Relaxed surfaces of La2MgO2 (I4/mmm)

Miller indices refer to the conventional cell with roughly a = 4.2 Å, c = 15.3 Å. A slab's termination, or an adsorbate's site, needn't be the most stable one. Unless it was free, the lattice is the bulk crystal's, which may come from another functional.

A (103) slab (24 La, 12 Mg and 24 O atoms), relaxed in r2SCAN:
60
Lattice="4.113 0 0 0 19.502 0 0 0 33.1579" pbc="T T F"
O 2.056 8.073 7.833
O 0 17.824 7.833
La 0 8.974 8.457
La 2.056 18.725 8.457
La 2.056 5.938 8.792
La 0 15.689 8.792
Mg 0 2.415 8.988
Mg 2.056 12.166 8.988
O 0 6.85 9.419
O 2.056 16.601 9.419
O 2.056 5.696 11.084
O 0 15.447 11.084
Mg 0 0.201 11.514
Mg 2.056 9.952 11.514
La 2.056 3.428 11.903
La 0 6.595 11.865
La 0 13.179 11.903
La 2.056 16.346 11.865
O 0 4.359 12.663
O 2.056 14.11 12.663
O 2.056 2.929 14.199
O 0 12.68 14.199
La 2.056 0.696 15.027
La 0 3.861 14.99
La 0 10.447 15.027
La 2.056 13.612 14.99
Mg 2.056 7.095 15.099
Mg 0 16.846 15.099
O 0 1.602 15.774
O 2.056 11.353 15.774
O 2.056 0.342 17.384
O 0 10.093 17.384
La 0 1.248 18.131
Mg 2.056 4.601 18.059
La 2.056 10.999 18.131
Mg 0 14.352 18.059
La 0 7.834 18.168
La 2.056 17.585 18.168
O 2.056 8.767 18.959
O 0 18.518 18.959
O 0 7.336 20.495
O 2.056 17.087 20.495
La 0 5.1 21.292
La 2.056 8.267 21.255
La 2.056 14.851 21.292
La 0 18.018 21.255
Mg 2.056 1.743 21.644
Mg 0 11.494 21.644
O 2.056 5.999 22.074
O 0 15.75 22.074
O 0 4.845 23.739
O 2.056 14.596 23.739
Mg 0 9.28 24.17
Mg 2.056 19.031 24.17
La 2.056 5.757 24.366
La 0 15.508 24.366
La 0 2.721 24.701
La 2.056 12.472 24.701
O 2.056 3.622 25.324
O 0 13.373 25.324

A (001) slab (4 La, 2 Mg and 4 O atoms, net moment 0.1 μB), relaxed in r2SCAN with the first 4 atoms held:
10
Lattice="4.113 0 0 0 4.113 0 0 0 28.156" pbc="T T F"
Mg 2.056 2.056 12.785
La 0 0 15.371
O 2.056 0 16.56
O 0 2.056 16.56
La 2.056 2.056 8.018
O 2.056 0 9.12
O 0 2.056 9.12
La 0 0 10.391
La 2.056 2.056 17.734
Mg 0 0 20.16

A (105) slab (20 La, 10 Mg and 20 O atoms), relaxed in r2SCAN:
50
Lattice="4.113 0 0 0 25.5145 0 0 0 27.8125" pbc="T T F"
Mg 2.056 2.5 8.322
O 0 8.347 8.438
La 0 6.047 8.796
O 2.056 21.457 8.828
La 2.056 19.167 8.936
La 2.056 9.064 9.274
O 2.056 6.74 9.633
La 0 22.099 9.729
O 0 19.693 9.805
Mg 2.056 25.394 10.147
Mg 0 12.034 10.477
O 0 5.186 10.933
O 2.056 17.896 10.89
La 2.056 15.488 11.203
La 0 2.812 11.266
La 2.056 5.894 11.938
La 0 18.588 11.984
O 0 16.201 12.088
O 2.056 3.534 12.231
Mg 0 9.105 12.5
Mg 2.056 21.636 12.759
O 2.056 14.521 13.289
O 0 1.765 13.371
La 2.056 12.132 13.507
La 0 24.872 13.459
La 0 15.191 14.302
O 2.056 0.043 14.44
La 2.056 2.451 14.351
O 0 12.803 14.519
Mg 0 5.688 15.051
Mg 2.056 18.218 15.309
O 0 23.789 15.579
O 2.056 11.123 15.721
La 2.056 8.736 15.825
La 0 21.428 15.871
La 2.056 24.511 16.544
La 0 11.836 16.606
O 0 9.428 16.918
O 2.056 22.137 16.877
Mg 2.056 15.29 17.331
Mg 0 1.929 17.665
O 2.056 7.632 18.005
La 2.056 5.226 18.082
O 0 20.582 18.177
La 0 18.258 18.535
La 0 8.158 18.874
O 0 5.868 18.982
La 2.056 21.275 19.014
O 2.056 18.975 19.371
Mg 0 24.823 19.488

A (104) slab (16 La, 8 Mg and 16 O atoms, net moment 2 μB), relaxed in r2SCAN with the first 15 atoms held:
40
Lattice="4.113 0 0 0 22.3326 0 0 0 26.7655" pbc="T T F"
La 2.056 19.069 11.477
Mg 0 0 11.992
O 2.056 5.583 11.992
O 2.056 16.749 11.992
La 2.056 3.264 12.507
La 0 6.387 12.868
O 0 4.068 13.383
Mg 2.056 9.651 13.383
O 0 15.234 13.383
La 0 12.915 13.897
La 2.056 16.039 14.259
O 2.056 2.553 14.773
O 2.056 13.719 14.773
Mg 0 19.303 14.773
La 2.056 0.234 15.288
O 0 21.428 8.004
La 0 19.173 8.375
La 2.056 22.196 8.825
O 2.056 19.835 9.193
O 2.056 8.585 9.279
Mg 0 2.948 9.423
La 2.056 6.297 9.772
La 0 9.367 10.053
O 0 18.234 10.513
O 0 7.078 10.575
Mg 2.056 12.458 10.877
La 0 15.905 11.164
La 0 3.379 15.625
O 0 1.036 16.216
Mg 2.056 6.55 16.246
O 0 12.203 16.208
La 0 9.901 16.7
La 2.056 12.984 16.986
Mg 0 16.465 17.329
O 2.056 10.68 17.458
O 2.056 21.916 17.62
La 2.056 19.588 18.067
La 0 0.318 18.406
Mg 2.056 4.094 18.466
O 0 20.371 18.853

A (105) slab (20 La, 10 Mg and 20 O atoms), relaxed in r2SCAN with the first 18 atoms held:
50
Lattice="4.113 0 0 0 25.5145 0 0 0 27.2039" pbc="T T F"
La 0 2.939 11.822
La 2.056 15.696 11.822
O 0 0.577 12.08
O 2.056 13.335 12.08
Mg 2.056 6.127 12.689
Mg 0 18.884 12.689
O 0 11.677 13.298
O 2.056 24.434 13.298
La 0 9.316 13.556
La 2.056 22.073 13.556
La 2.056 12.381 14.256
La 0 25.138 14.256
O 2.056 10.019 14.515
O 0 22.777 14.515
Mg 2.056 2.812 15.124
Mg 0 15.569 15.124
O 0 8.362 15.732
O 2.056 21.119 15.732
Mg 2.056 12.278 8.228
Mg 0 25.036 8.228
O 2.056 5.603 8.58
O 0 18.36 8.58
La 2.056 3.275 8.734
La 0 16.032 8.734
La 0 6.282 9.445
La 2.056 19.04 9.445
O 0 3.91 9.596
O 2.056 16.667 9.596
Mg 2.056 9.587 10.146
Mg 0 22.345 10.146
O 2.056 2.263 10.804
O 0 15.021 10.804
La 0 12.616 11.141
La 2.056 25.373 11.141
La 0 5.971 15.887
La 2.056 18.729 15.887
La 2.056 9.08 16.642
La 0 21.838 16.642
O 2.056 6.682 16.95
O 0 19.44 16.95
Mg 0 12.366 17.315
Mg 2.056 25.123 17.315
O 0 4.966 18.095
O 2.056 17.723 18.095
La 0 2.591 18.273
La 2.056 15.348 18.273
La 2.056 5.549 18.975
La 0 18.306 18.975
O 2.056 3.27 19.161
O 0 16.027 19.161

A (001) slab (8 La, 4 Mg and 8 O atoms), relaxed in r2SCAN:
20
Lattice="4.113 0 0 0 8.2259 0 0 0 30.7423" pbc="T T F"
Mg 2.056 2.056 8.211
La 0 0.045 10.588
La 0 4.068 10.588
O 0 6.169 11.625
O 2.056 0.009 11.717
O 0 2.056 11.75
O 2.056 4.104 11.717
La 2.056 6.169 12.93
La 2.056 2.056 12.998
Mg 0 0 15.371
Mg 0 4.113 15.371
La 2.056 6.169 17.744
La 2.056 2.056 17.813
O 2.056 4.122 19.026
O 0 6.169 18.993
O 2.056 8.217 19.026
O 0 2.056 19.117
La 0 4.158 20.155
La 0 8.181 20.155
Mg 2.056 6.169 22.531

A (112) slab (16 La, 8 Mg and 16 O atoms), relaxed in r2SCAN:
40
Lattice="5.8166 0 0 0 16.1837 0 0 0 25.641" pbc="T T F"
La 0 4.582 8.099
La 0 12.674 8.099
O 1.348 3.039 8.762
O 4.469 3.039 8.762
O 1.348 11.13 8.762
O 4.469 11.13 8.762
Mg 2.908 6.776 9.305
Mg 2.908 14.867 9.305
La 0 1.34 9.65
La 0 9.432 9.65
La 2.908 3.486 10.418
La 2.908 11.578 10.418
O 1.444 1.876 11.427
O 4.372 1.876 11.427
Mg 0 6.008 11.383
O 1.444 9.968 11.427
O 4.372 9.968 11.427
Mg 0 14.1 11.383
La 2.908 0.317 12.453
La 2.908 8.408 12.453
La 0 2.549 13.188
La 0 10.641 13.188
O 1.464 0.99 14.214
O 4.353 0.99 14.214
O 1.464 9.082 14.214
O 4.353 9.082 14.214
Mg 2.908 4.95 14.258
Mg 2.908 13.041 14.258
La 0 7.471 15.223
La 0 15.563 15.223
La 2.908 1.525 15.991
La 2.908 9.617 15.991
Mg 0 4.182 16.336
Mg 0 12.274 16.336
O 1.561 7.919 16.879
O 4.256 7.919 16.879
O 1.561 16.011 16.879
O 4.256 16.011 16.879
La 2.908 6.375 17.542
La 2.908 14.467 17.542

A (215) slab (28 La, 14 Mg and 28 O atoms), relaxed in r2SCAN:
70
Lattice="9.1969 0 0 0 17.6822 0 0 0 26.1854" pbc="T T F"
O 6.398 4.869 8.126
O 1.8 13.71 8.126
La 8.059 3.429 8.267
La 3.46 12.27 8.267
Mg 4.949 1.179 8.85
Mg 0.351 10.02 8.85
O 9.042 5.236 8.905
O 4.444 14.077 8.905
La 7.412 6.879 8.977
La 2.814 15.72 8.977
La 4.541 4.614 9.501
La 9.14 13.455 9.501
O 2.853 6.069 9.666
O 7.451 14.91 9.666
Mg 2.07 1.803 9.928
Mg 6.668 10.645 9.928
O 5.551 6.603 10.311
O 0.952 15.444 10.311
La 3.651 8.066 10.478
La 8.25 16.907 10.478
La 1.002 5.493 10.932
La 5.601 14.334 10.932
O 8.285 6.963 11.126
O 3.686 15.804 11.126
Mg 7.062 2.872 11.597
Mg 2.463 11.713 11.597
O 1.837 7.565 11.868
O 6.435 16.407 11.868
La 4.575 0.137 12.131
La 9.174 8.979 12.131
La 6.433 6.484 12.545
La 1.834 15.325 12.545
O 4.615 8.052 12.65
O 0.017 16.893 12.65
Mg 3.679 3.827 13.093
Mg 8.277 12.668 13.093
O 7.341 8.443 13.535
O 2.742 17.284 13.535
La 0.925 1.17 13.641
La 5.523 10.011 13.641
La 2.782 7.516 14.055
La 7.381 16.357 14.055
O 5.521 0.088 14.318
O 0.922 8.929 14.318
Mg 0.296 4.782 14.588
Mg 4.894 13.623 14.588
O 8.269 0.691 15.06
O 3.671 9.532 15.06
La 6.355 2.161 15.253
La 1.757 11.002 15.253
La 8.305 8.429 15.708
La 3.706 17.27 15.708
O 1.807 1.051 15.874
O 6.405 9.892 15.874
Mg 5.288 5.85 16.258
Mg 0.689 14.691 16.258
O 4.505 1.585 16.519
O 9.103 10.426 16.519
La 2.816 3.039 16.685
La 7.414 11.88 16.685
La 9.142 0.775 17.208
La 4.544 9.616 17.208
O 7.512 2.418 17.281
Mg 2.408 6.475 17.336
O 2.914 11.259 17.281
Mg 7.007 15.316 17.336
La 8.496 4.225 17.918
La 3.897 13.066 17.918
O 0.959 2.785 18.059
O 5.558 11.626 18.059

A (118) slab (28 La, 14 Mg and 28 O atoms), relaxed in r2SCAN:
70
Lattice="5.8166 0 0 0 27.7382 0 0 0 26.7242" pbc="T T F"
La 0 4.147 8.383
La 2.908 18.084 8.505
O 1.362 5.907 8.767
O 4.455 5.907 8.767
Mg 0 24.271 8.826
O 1.554 19.84 8.893
O 4.263 19.84 8.893
La 0 7.595 9.261
La 2.908 21.584 9.289
Mg 2.908 25.238 9.461
Mg 0 11.208 9.651
La 2.908 1.398 9.939
O 1.45 3.259 9.971
O 4.367 3.259 9.971
La 0 15.353 10.01
O 1.462 17.197 10.107
O 4.355 17.197 10.107
La 2.908 5.226 10.356
La 0 19.161 10.465
Mg 2.908 9.06 11.111
Mg 0 22.692 11.387
O 1.451 0.84 11.633
O 4.366 0.84 11.633
La 2.908 12.805 11.597
La 0 26.652 11.585
O 1.461 14.727 11.68
O 4.356 14.727 11.68
La 0 2.729 11.848
La 2.908 16.612 11.969
Mg 0 6.478 12.635
Mg 2.908 20.429 12.724
La 0 10.368 13.185
La 2.908 24.243 13.234
O 1.456 12.266 13.36
O 4.361 12.266 13.36
O 1.46 26.136 13.363
O 4.357 26.136 13.363
La 2.908 0.29 13.492
La 0 14.164 13.535
Mg 2.908 4.104 13.998
Mg 0 18.053 14.087
La 2.908 7.921 14.752
La 0 21.803 14.876
O 1.461 9.806 15.04
O 4.356 9.806 15.04
La 2.908 11.728 15.123
O 1.451 23.692 15.092
O 4.366 23.692 15.092
La 0 25.619 15.141
Mg 0 1.842 15.337
Mg 2.908 15.473 15.608
La 0 5.372 16.257
La 2.908 19.305 16.366
O 1.462 7.337 16.615
O 4.355 7.337 16.615
La 0 9.181 16.711
O 1.45 21.272 16.752
O 4.367 21.272 16.752
La 2.908 23.133 16.785
Mg 0 13.324 17.069
Mg 2.908 27.033 17.266
La 2.908 2.951 17.435
La 0 16.935 17.46
O 1.554 4.695 17.83
O 4.263 4.695 17.83
Mg 0 0.264 17.898
O 1.362 18.624 17.954
O 4.454 18.624 17.954
La 2.908 6.451 18.217
La 0 20.383 18.34

A (118) slab (28 La, 14 Mg and 28 O atoms), relaxed in r2SCAN with the first 26 atoms held:
70
Lattice="5.8166 0 0 0 27.7382 0 0 0 26.1382" pbc="T T F"
La 0 0.641 11.573
La 2.908 14.51 11.573
O 1.454 2.508 11.779
O 4.362 2.508 11.779
O 1.454 16.377 11.779
O 4.362 16.377 11.779
La 0 4.375 11.984
La 2.908 18.244 11.984
Mg 0 8.223 12.57
Mg 2.908 22.092 12.57
La 0 12.07 13.156
La 2.908 25.939 13.156
O 1.454 0.068 13.362
O 4.362 0.068 13.362
O 1.454 13.937 13.362
O 4.362 13.937 13.362
La 2.908 1.936 13.568
La 0 15.805 13.568
Mg 2.908 5.783 14.154
Mg 0 19.652 14.154
La 2.908 9.631 14.74
La 0 23.5 14.74
O 1.454 11.498 14.946
O 4.362 11.498 14.946
O 1.454 25.367 14.946
O 4.362 25.367 14.946
La 0 5.791 8.497
La 2.908 19.66 8.497
O 1.356 7.554 8.829
O 4.46 7.554 8.829
Mg 2.908 12.106 8.765
O 1.552 21.423 8.829
O 4.265 21.423 8.829
Mg 0 25.975 8.765
La 0 9.311 9.179
La 2.908 23.18 9.179
Mg 0 13.036 9.455
Mg 2.908 26.905 9.455
La 2.908 3.089 10.049
La 0 16.958 10.049
O 1.449 4.925 10.111
O 4.368 4.925 10.111
O 1.46 18.794 10.111
O 4.357 18.794 10.111
La 2.908 6.916 10.424
La 0 20.785 10.424
Mg 2.908 10.48 11.255
Mg 0 24.349 11.255
La 2.908 13.414 15.114
La 0 27.283 15.114
Mg 0 3.285 15.677
Mg 2.908 17.155 15.677
La 0 7.1 16.283
La 2.908 20.969 16.283
O 1.456 9.08 16.609
O 4.361 9.08 16.609
O 1.453 22.949 16.609
O 4.364 22.949 16.609
La 0 10.927 16.664
La 2.908 24.796 16.664
Mg 2.908 1.105 17.042
Mg 0 14.974 17.042
La 2.908 4.775 17.506
La 0 18.644 17.506
O 1.543 6.479 17.909
O 4.274 6.479 17.909
O 1.366 20.348 17.909
O 4.451 20.348 17.909
La 2.908 8.261 18.223
La 0 22.13 18.223

A (118) slab (28 La, 14 Mg and 28 O atoms), relaxed in r2SCAN with the first 26 atoms held:
70
Lattice="5.8166 0 0 0 27.7382 0 0 0 26.1382" pbc="T T F"
La 0 0.641 11.573
La 2.908 14.51 11.573
O 1.454 2.508 11.779
O 4.362 2.508 11.779
O 1.454 16.377 11.779
O 4.362 16.377 11.779
La 0 4.375 11.984
La 2.908 18.244 11.984
Mg 0 8.223 12.57
Mg 2.908 22.092 12.57
La 0 12.07 13.156
La 2.908 25.939 13.156
O 1.454 0.068 13.362
O 4.362 0.068 13.362
O 1.454 13.937 13.362
O 4.362 13.937 13.362
La 2.908 1.936 13.568
La 0 15.805 13.568
Mg 2.908 5.783 14.154
Mg 0 19.652 14.154
La 2.908 9.631 14.74
La 0 23.5 14.74
O 1.454 11.498 14.946
O 4.362 11.498 14.946
O 1.454 25.367 14.946
O 4.362 25.367 14.946
La 0 5.803 8.5
La 2.908 19.672 8.5
O 1.357 7.562 8.841
O 4.46 7.562 8.841
Mg 2.908 12.109 8.773
O 1.551 21.431 8.841
O 4.265 21.431 8.841
Mg 0 25.978 8.773
La 0 9.32 9.194
La 2.908 23.189 9.194
Mg 0 13.05 9.453
Mg 2.908 26.919 9.453
La 2.908 3.094 10.05
La 0 16.963 10.05
O 1.447 4.926 10.112
O 4.37 4.926 10.112
O 1.461 18.795 10.112
O 4.355 18.795 10.112
La 2.908 6.917 10.433
La 0 20.786 10.433
Mg 2.908 10.477 11.264
Mg 0 24.346 11.264
La 2.908 13.408 15.114
La 0 27.278 15.114
Mg 0 3.223 15.736
Mg 2.908 17.092 15.736
La 0 7.101 16.284
La 2.908 20.97 16.284
O 1.454 9.078 16.607
O 4.363 9.078 16.607
O 1.455 22.948 16.607
O 4.362 22.948 16.607
La 0 10.924 16.666
La 2.908 24.793 16.666
Mg 2.908 1.137 16.993
Mg 0 15.006 16.993
La 2.908 4.791 17.501
La 0 18.66 17.501
O 1.543 6.489 17.916
O 4.274 6.489 17.916
O 1.366 20.358 17.916
O 4.451 20.358 17.916
La 2.908 8.271 18.226
La 0 22.14 18.226

A (116) slab (24 La, 12 Mg and 24 O atoms), relaxed in r2SCAN:
60
Lattice="5.8166 0 0 0 23.0776 0 0 0 25.2609" pbc="T T F"
La 0 4.161 8.069
O 1.367 6.001 8.097
O 4.449 6.001 8.097
La 0 15.699 8.069
O 1.367 17.54 8.097
O 4.449 17.54 8.097
Mg 0 11.446 8.206
Mg 0 22.985 8.206
La 0 7.72 8.263
La 0 19.259 8.263
Mg 2.908 9.674 9.601
Mg 2.908 21.213 9.601
O 1.449 3.667 9.797
O 4.367 3.667 9.797
La 2.908 5.631 9.803
O 1.449 15.206 9.797
O 4.367 15.206 9.797
La 2.908 17.17 9.803
La 2.908 1.798 9.916
La 2.908 13.336 9.916
O 1.444 1.426 11.709
O 4.373 1.426 11.709
La 0 3.325 11.698
La 0 11.044 11.721
O 1.444 12.965 11.709
O 4.373 12.965 11.709
La 0 14.864 11.698
La 0 22.583 11.721
Mg 0 7.093 11.783
Mg 0 18.632 11.783
La 2.908 1.038 13.54
Mg 2.908 4.989 13.478
La 2.908 12.577 13.54
Mg 2.908 16.528 13.478
La 2.908 8.757 13.563
O 1.464 10.656 13.552
O 4.352 10.656 13.552
La 2.908 20.296 13.563
O 1.464 22.195 13.552
O 4.352 22.195 13.552
La 0 10.285 15.345
La 0 21.823 15.345
La 0 6.451 15.458
O 1.459 8.415 15.464
O 4.358 8.415 15.464
La 0 17.99 15.458
O 1.459 19.954 15.464
O 4.358 19.954 15.464
Mg 0 2.408 15.66
Mg 0 13.947 15.66
La 2.908 4.362 16.998
La 2.908 15.901 16.998
Mg 2.908 0.636 17.055
Mg 2.908 12.175 17.055
O 1.541 6.081 17.164
O 4.275 6.081 17.164
La 2.908 7.922 17.192
O 1.541 17.62 17.164
O 4.275 17.62 17.164
La 2.908 19.46 17.192

A (101) slab (20 La, 10 Mg and 20 O atoms), relaxed in r2SCAN:
50
Lattice="4.113 0 0 0 15.6523 0 0 0 35.4822" pbc="T T F"
O 0 11.04 8.725
La 2.056 12.071 8.913
O 2.056 4.131 8.979
Mg 0 15.109 9.185
La 0 5.065 9.34
La 2.056 2.243 10.468
La 0 9.502 10.514
O 2.056 10.648 10.692
O 0 3.351 10.821
Mg 0 14.451 12.049
Mg 2.056 6.7 12.089
O 0 10.287 12.717
O 2.056 2.646 12.78
La 2.056 11.436 13.005
La 0 3.809 13.19
La 2.056 0.952 14.457
La 0 8.684 14.496
O 0 2.09 14.805
O 2.056 9.872 14.771
Mg 0 13.546 15.462
Mg 2.056 5.729 15.651
O 2.056 1.522 16.771
O 0 9.335 16.77
La 0 2.662 17.113
La 2.056 10.478 17.065
La 0 7.595 18.416
La 2.056 15.415 18.371
O 0 0.902 18.713
O 2.056 8.739 18.71
Mg 0 12.345 19.832
Mg 2.056 4.528 20.021
O 2.056 0.334 20.678
O 0 8.202 20.71
La 0 1.472 21.027
La 2.056 9.39 20.985
La 2.056 14.266 22.292
La 0 6.638 22.476
O 0 15.429 22.703
O 2.056 7.787 22.764
Mg 2.056 3.624 23.437
Mg 0 11.374 23.391
O 2.056 14.723 24.662
O 0 7.427 24.789
La 0 0.178 25.015
La 2.056 8.573 24.967
La 2.056 13.008 26.141
Mg 2.056 2.965 26.3
O 0 13.942 26.503
La 0 6.003 26.567
O 2.056 7.035 26.757

A (110) slab (16 La, 8 Mg and 16 O atoms), relaxed in r2SCAN:
40
Lattice="5.8166 0 0 0 15.1023 0 0 0 27.2732" pbc="T T F"
La 0 2.514 8.045
La 0 12.588 8.045
Mg 2.908 0 8.342
O 1.351 3.676 9.252
O 4.466 3.676 9.252
O 1.351 11.426 9.252
O 4.466 11.426 9.252
Mg 0 0 10.494
La 2.908 2.671 10.644
La 2.908 12.431 10.644
La 0 4.949 10.691
La 0 10.153 10.691
Mg 2.908 7.551 11.365
O 1.445 3.813 12.163
O 4.371 3.813 12.163
O 1.445 11.289 12.163
O 4.371 11.289 12.163
Mg 0 7.551 13.444
La 0 2.616 13.61
La 0 12.486 13.61
La 2.908 4.936 13.662
La 2.908 10.166 13.662
Mg 2.908 0 13.818
O 1.463 3.74 15.109
O 4.354 3.74 15.109
O 1.463 11.362 15.109
O 4.354 11.362 15.109
Mg 0 0 15.907
La 2.908 2.601 16.579
La 0 4.879 16.63
La 0 10.223 16.63
La 2.908 12.501 16.579
Mg 2.908 7.551 16.789
O 1.558 3.873 18.02
O 4.259 3.873 18.02
O 1.558 11.229 18.02
O 4.259 11.229 18.02
Mg 0 7.551 18.931
La 2.908 5.033 19.229
La 2.908 10.07 19.229

A (114) slab (20 La, 10 Mg and 20 O atoms), relaxed in r2SCAN:
50
Lattice="5.8166 0 0 0 19.0633 0 0 0 27.16" pbc="T T F"
La 0 14.877 8.479
Mg 0 18.424 8.493
O 1.37 13.225 8.838
O 4.447 13.225 8.838
La 2.908 5.824 8.982
O 1.555 4.136 9.196
O 4.262 4.136 9.196
La 0 11.415 9.328
La 2.908 2.265 9.5
Mg 2.908 17.248 9.939
Mg 0 7.648 10.495
La 2.908 13.362 10.59
La 0 4.076 10.92
O 1.459 11.502 11.118
O 4.358 11.502 11.118
O 1.47 2.196 11.344
O 4.346 2.196 11.344
La 0 0.369 11.732
La 2.908 9.696 11.732
Mg 0 15.621 12.017
Mg 2.908 6.069 12.552
La 0 11.665 13.024
La 2.908 2.198 13.234
O 1.474 0.33 13.58
O 4.342 0.33 13.58
O 1.452 9.861 13.578
O 4.365 9.861 13.578
La 2.908 17.525 13.925
La 0 8.056 14.132
Mg 2.908 13.653 14.605
Mg 0 4.103 15.136
La 0 0.29 15.429
La 2.908 10.025 15.424
O 1.47 17.525 15.815
O 4.346 17.525 15.815
O 1.459 8.22 16.037
O 4.358 8.22 16.037
La 0 15.645 16.237
La 2.908 6.359 16.565
Mg 0 12.074 16.661
Mg 2.908 2.475 17.221
La 2.908 17.455 17.659
La 0 8.306 17.827
O 1.555 15.584 17.962
O 4.262 15.584 17.962
La 2.908 13.896 18.175
O 1.369 6.495 18.317
O 4.447 6.495 18.317
Mg 0 1.294 18.669
La 0 4.843 18.673

A (114) slab (20 La, 10 Mg and 20 O atoms), relaxed in r2SCAN with the first 18 atoms held:
50
Lattice="5.8166 0 0 0 19.0633 0 0 0 26.4343" pbc="T T F"
O 1.454 6.311 11.276
O 4.362 6.311 11.276
O 1.454 15.843 11.276
O 4.362 15.843 11.276
La 0 4.482 11.702
La 2.908 14.013 11.702
Mg 0 0.658 12.428
Mg 2.908 10.19 12.428
La 2.908 6.366 13.154
La 0 15.897 13.154
O 1.454 4.536 13.58
O 4.362 4.536 13.58
O 1.454 14.068 13.58
O 4.362 14.068 13.58
La 2.908 2.707 14.006
La 0 12.238 14.006
Mg 0 8.415 14.732
Mg 2.908 17.946 14.732
Mg 0 3.818 8.397
Mg 2.908 13.35 8.397
La 0 0.31 8.789
La 2.908 9.842 8.789
O 1.539 8.194 9.074
O 4.277 8.194 9.074
O 1.369 17.725 9.074
O 4.448 17.725 9.074
La 2.908 6.334 9.434
La 0 15.866 9.434
Mg 2.908 2.582 9.923
Mg 0 12.114 9.923
La 0 8.179 10.809
La 2.908 17.711 10.809
La 0 4.602 15.432
La 2.908 14.134 15.432
O 1.456 2.774 15.925
O 4.36 2.774 15.925
O 1.452 12.306 15.925
O 4.364 12.306 15.925
La 0 0.859 16.319
La 2.908 10.391 16.319
Mg 2.908 6.742 16.782
Mg 0 16.274 16.782
La 2.908 2.67 17.719
La 0 12.202 17.719
O 1.553 0.836 18.062
O 4.264 0.836 18.062
O 1.355 10.368 18.062
O 4.461 10.368 18.062
La 0 8.658 18.242
La 2.908 18.189 18.242

A (113) slab (20 La, 10 Mg and 20 O atoms, net moment 0.4 μB), relaxed in r2SCAN with the first 20 atoms held:
50
Lattice="5.8166 0 0 2.9083 17.4414 0 0 0 27.6364" pbc="T T F"
O 4.362 14.9 11.597
O 7.271 14.9 11.597
Mg 2.908 1.455 12.227
La 5.817 7.209 12.192
La 2.908 13.142 12.262
O 1.454 5.451 12.857
O 4.362 5.451 12.857
La 5.817 3.694 13.521
Mg 2.908 9.448 13.486
La 5.817 15.202 13.451
O 4.362 13.445 14.116
O 7.271 13.445 14.116
Mg 0 0 14.745
La 2.908 5.754 14.711
La 5.817 11.688 14.78
O 1.454 3.997 15.375
O 4.362 3.997 15.375
La 2.908 2.239 16.039
Mg 5.817 7.993 16.004
La 2.908 13.747 15.97
Mg 2.908 10.791 7.694
La 5.817 7.75 8.545
O 4.381 9.625 8.516
O 7.252 9.625 8.516
La 2.908 0.824 8.808
Mg 5.817 11.006 9.027
O 4.462 16.597 9.217
O 7.171 16.597 9.217
La 5.817 14.811 9.728
Mg 5.817 2.925 10.024
O 1.447 7.211 10.268
O 4.37 7.211 10.268
La 2.908 9.081 10.279
La 2.908 16.765 10.944
La 2.908 5.321 10.991
O 4.378 11.976 16.637
O 7.255 11.976 16.637
La 5.817 4.416 17.174
La 2.908 10.155 17.321
Mg 5.817 15.989 17.462
O 1.455 2.588 18.023
O 4.362 2.588 18.023
La 5.817 0.755 18.174
Mg 2.908 6.511 18.26
La 5.817 12.109 18.489
O 4.466 10.279 19.028
O 7.167 10.279 19.028
Mg 2.908 14.867 19.203
La 5.817 8.639 19.47
La 2.908 3.147 19.596

A (213) slab (24 La, 12 Mg and 24 O atoms), relaxed in r2SCAN with the first 26 atoms held:
60
Lattice="9.1969 0 0 -1.8394 16.0788 0 0 0 26.0535" pbc="T T F"
Mg 7.358 1.894 11.299
La 0.92 4.639 11.275
La 3.679 7.188 11.323
Mg 6.438 9.933 11.299
La 0 12.678 11.275
La 2.759 15.228 11.323
O 8.277 6.071 11.731
O 7.358 14.111 11.731
O 1.839 6.387 12.595
O 0.92 14.426 12.595
Mg 3.679 2.525 13.027
La 6.438 5.27 13.003
Mg 2.759 10.564 13.027
La 5.518 13.309 13.003
La 0 7.82 13.051
La -0.92 15.859 13.051
O 4.598 6.703 13.459
O 3.679 14.742 13.459
O 7.358 7.018 14.323
O 6.438 15.058 14.323
La 2.759 5.901 14.731
La 1.839 13.941 14.731
La 6.438 0.411 14.778
Mg 0 3.156 14.754
La 5.518 8.451 14.778
Mg -0.92 11.196 14.754
Mg 4.041 0.795 8.164
La 8.057 3.199 8.194
La 7.2 11.249 8.215
O 6.37 4.572 8.367
O 5.452 12.556 8.372
O -0.185 4.843 9.174
O -1.107 12.928 9.18
La 7.383 6.415 9.58
La 6.437 14.455 9.57
La 4.518 3.995 9.687
La 3.597 12.016 9.689
Mg 1.641 1.37 9.945
Mg 0.701 9.426 10.021
O 2.857 5.363 10.162
O 1.948 13.38 10.172
O 5.547 5.806 10.83
O 4.626 13.805 10.837
O 0.891 7.284 15.224
O -0.028 15.363 15.216
O 3.581 7.727 15.891
O 2.65 15.788 15.881
Mg 5.736 3.663 16.032
Mg 4.795 11.719 16.109
La 2.841 1.073 16.365
La 1.92 9.095 16.366
La 8.252 6.674 16.474
La 7.358 14.713 16.483
O 7.545 0.161 16.873
O 6.623 8.247 16.88
O 0.985 0.533 17.682
O 0.068 8.518 17.687
La 8.434 1.841 17.838
La 7.578 9.891 17.859
Mg 2.396 12.296 17.891
